Relaxed structures: MgS0.3125Se0.6875/Hg0.375Cd0.625S0.0625Se0.9375 on InP(001)

Each layer is strained to the substrate's lattice, and an alloy is one quasirandom cell.

Bulk Hg0.375Cd0.625S0.0625Se0.9375, strained in its (001) plane (10 Cd, 6 Hg, 1 S and 15 Se atoms), relaxed in r2SCAN+rVV10:
32
Lattice="8.3226 0 0 0 8.3226 0 0 0 12.9177" pbc="T T T"
Hg 4.17 0.001 0.798
Cd 4.172 4.161 0.806
Hg 8.315 4.166 0.818
Hg 8.317 8.318 0.815
Se 2.1 4.177 2.426
Se 2.089 8.306 2.44
Se 6.221 4.179 2.452
Se 6.236 8.305 2.464
Hg 2.089 2.085 4.049
Cd 6.239 2.084 4.035
Hg 2.137 6.238 4.104
Cd 6.175 6.238 4.098
Se 4.182 2.081 5.676
Se 8.31 2.096 5.658
S 4.176 6.239 5.671
Se 8.307 6.228 5.654
Cd 4.163 4.222 7.214
Cd 4.158 8.26 7.206
Hg 8.318 0 7.281
Cd 0.003 4.163 7.284
Se 2.102 4.168 8.859
Se 6.225 4.168 8.86
Se 2.114 8.316 8.873
Se 6.201 8.316 8.876
Cd 2.09 2.085 10.473
Cd 6.232 2.086 10.472
Cd 2.085 6.238 10.484
Cd 6.237 6.237 10.483
Se 4.162 2.098 12.095
Se 8.321 2.081 12.081
Se 4.162 6.225 12.096
Se 8.321 6.242 12.081

A superlattice of the two layers (13 Cd, 11 Hg, 24 Mg, 11 S and 37 Se atoms), relaxed in r2SCAN:
96
Lattice="8.3226 0 0 0 8.3226 0 0 0 36.7049" pbc="T T T"
Mg 0.002 4.178 0.748
Mg 4.161 4.224 0.718
Mg 0.061 8.302 0.818
Mg 4.105 8.258 0.792
Se 2.085 4.187 2.215
Se 6.24 4.188 2.223
S 2.084 8.294 2.221
Se 6.243 8.294 2.242
Mg 2.03 2.021 3.595
Mg 6.299 2.089 3.679
Mg 2.079 6.299 3.677
Mg 6.246 6.231 3.761
S 0.031 2.084 5.039
Se 4.136 2.087 5.051
S 0.029 6.238 5.059
S 4.135 6.237 5.057
Mg 0.008 0.002 6.378
Mg 0.073 4.159 6.415
Mg 4.157 8.263 6.438
Mg 4.093 4.222 6.478
S 2.067 4.17 7.874
Se 6.259 4.168 7.869
Se 2.066 8.316 7.891
Se 6.259 8.315 7.88
Mg 2.081 2.149 9.294
Mg 2.073 6.175 9.307
Mg 6.243 2.079 9.368
Mg 6.248 6.243 9.379
Se 0.026 2.077 10.831
Se 4.136 2.078 10.831
Se 0.025 6.243 10.831
Se 4.136 6.243 10.833
Mg 0.005 4.167 12.31
Mg 4.155 4.159 12.324
Mg 0.077 8.314 12.338
Mg 4.085 0.001 12.354
Se 2.071 4.171 13.808
Se 6.251 4.173 13.793
S 2.071 8.31 13.788
Se 6.252 8.31 13.754
Mg 2.004 2.01 15.189
Mg 6.319 2.067 15.235
Mg 2.082 6.308 15.244
Mg 6.239 6.256 15.288
S 0.011 2.064 16.61
Se 4.151 2.092 16.584
S 4.151 6.242 16.576
S 0.009 6.257 16.569
Hg 0.007 4.183 18.109
Cd 4.157 4.226 18.133
Hg 8.32 8.301 18.135
Hg 4.171 8.283 18.15
Se 2.088 4.191 19.76
Se 6.232 4.192 19.76
Se 2.08 8.29 19.786
Se 6.248 8.29 19.804
Hg 2.085 2.086 21.382
Cd 6.242 2.093 21.354
Hg 2.125 6.234 21.474
Cd 6.186 6.227 21.451
Se 4.186 2.084 23.013
Se 8.305 2.097 23.004
S 4.179 6.236 23.026
Se 8.302 6.226 23.032
Cd 4.164 4.215 24.578
Cd 4.157 8.267 24.562
Hg 8.314 0.011 24.656
Cd 0.003 4.153 24.659
Se 2.105 4.164 26.235
Se 6.222 4.164 26.238
Se 2.116 8.318 26.248
Se 6.195 8.318 26.253
Cd 2.087 2.084 27.865
Cd 6.232 2.085 27.864
Cd 2.084 6.236 27.869
Cd 6.235 6.236 27.869
Se 4.161 2.104 29.494
Se 8.319 2.085 29.484
Se 4.161 6.219 29.494
Se 8.319 6.236 29.478
Hg 4.167 0.003 31.115
Cd 4.175 4.16 31.144
Hg 8.319 8.315 31.139
Hg 8.311 4.167 31.16
Se 2.101 4.177 32.773
Se 6.218 4.177 32.811
Se 2.091 8.305 32.772
Se 6.232 8.306 32.791
Hg 2.087 2.079 34.4
Cd 6.24 2.069 34.393
Hg 2.157 6.242 34.46
Cd 6.163 6.255 34.452
Se 8.31 2.059 36.038
Se 8.309 6.261 36.001
Se 4.178 2.06 36.052
S 4.176 6.261 36.059
